Computed properties of Hf3Ti3CoSb2 (P-62m)

Hf3Ti3CoSb2 was modelled from Hf3Zr3CoSb2 (P-62m; itself a constructed crystal) by replacing Zr by Ti.

Structure relaxed by r2SCAN in our DFT code. Relaxed separately: the hybrid HSE06 (our DFT code), PBEsol (our DFT code) and the machine-learned potential PET-OMat-S.

Computing times, on virtual CPUs of a shared AMD EPYC server
Method | k-points | One run
r2SCAN (our DFT code) | 5×5×8 | 94 s on 1 CPU
r2SCAN (VASP) | 5×5×8 | not given
PBEsol (our DFT code) | 5×5×8 | 45 s on 1 CPU
rSCAN (VASP) | 5×5×8 | not given
HSE06 (our DFT code) | 5×5×8 | 67 s on 8 CPUs
PET-OMat-S | n/a | under 1 s on 1 CPU
PBEsol+DMFT (w2dynamics) | 10×6×6 | not given
One run is the wall time to compute the 9-atom cell from scratch, at fixed geometry with those k-points, plus any analysis of its bands, orbitals and charges, which differs between methods. DMFT's k-points and times are for primitive cells, which can have fewer atoms, and one run covers its bands and all the iterations of its loop.

The properties listed below are for a state with no moment on Co. HSE06 tends to make a metal's bands too wide and its moments too large, so a GGA is often nearer to measurement. The density of states is a broadened average over interpolated bands, and can be 20% or more from the value at the Fermi level itself.

Property | r2SCAN | HSE06 | PBEsol | PET-OMat-S
Formation energy (eV/atom) | −0.450 | −0.410 | −0.473 | −0.415
Volume per atom (Å³) | 18.98 | 18.83 | 18.53 | 19.23
Bulk modulus (GPa) | 130 | 136 | 133 | 117
Density of states at E_F (states/eV per atom) | 0.67 | 0.48 | 0.74 | n/a
Shear modulus (GPa) | 72 | 77 | 70 | 57
Debye temperature from elasticity (K) | 341 | 352 | 335 | 306
Highest phonon at Γ (cm⁻¹) | n/a | 243 | 241 | 227

It has no band gap in r2SCAN, and the states at the Fermi level are mainly Ti d and Hf d. It has none in HSE06 either. Dynamical mean-field theory (PBEsol+DMFT in w2dynamics; U = 7.3 eV and J = 0.88 eV on Co d; U = 3.7 eV and J = 0.57 eV on Ti d; a static U of 2 eV on Sb p) describes the paramagnet at 600 K. Such results depend on U and J, and some true Mott insulators stay metals. The paramagnet is a Fermi liquid. It has a mass enhancement of 1.2 and no large unscreened d moment.

At 0 K, PBEsol finds no imaginary vibration at the zone centre.

The crystal is hexagonal (P-62m). Its primitive cell in POSCAR format:
Hf3Ti3CoSb2
1.0
7.5785 0 0
-3.7893 6.5632 0
0 0 3.4346
Co Ti Sb Hf
1 3 2 3
Direct
0 0 0.5
0 0.3994 0.5
0.3994 0 0.5
0.6006 0.6006 0.5
0.6667 0.3333 0
0.3333 0.6667 0
0 0.7566 0
0.7566 0 0
0.2434 0.2434 0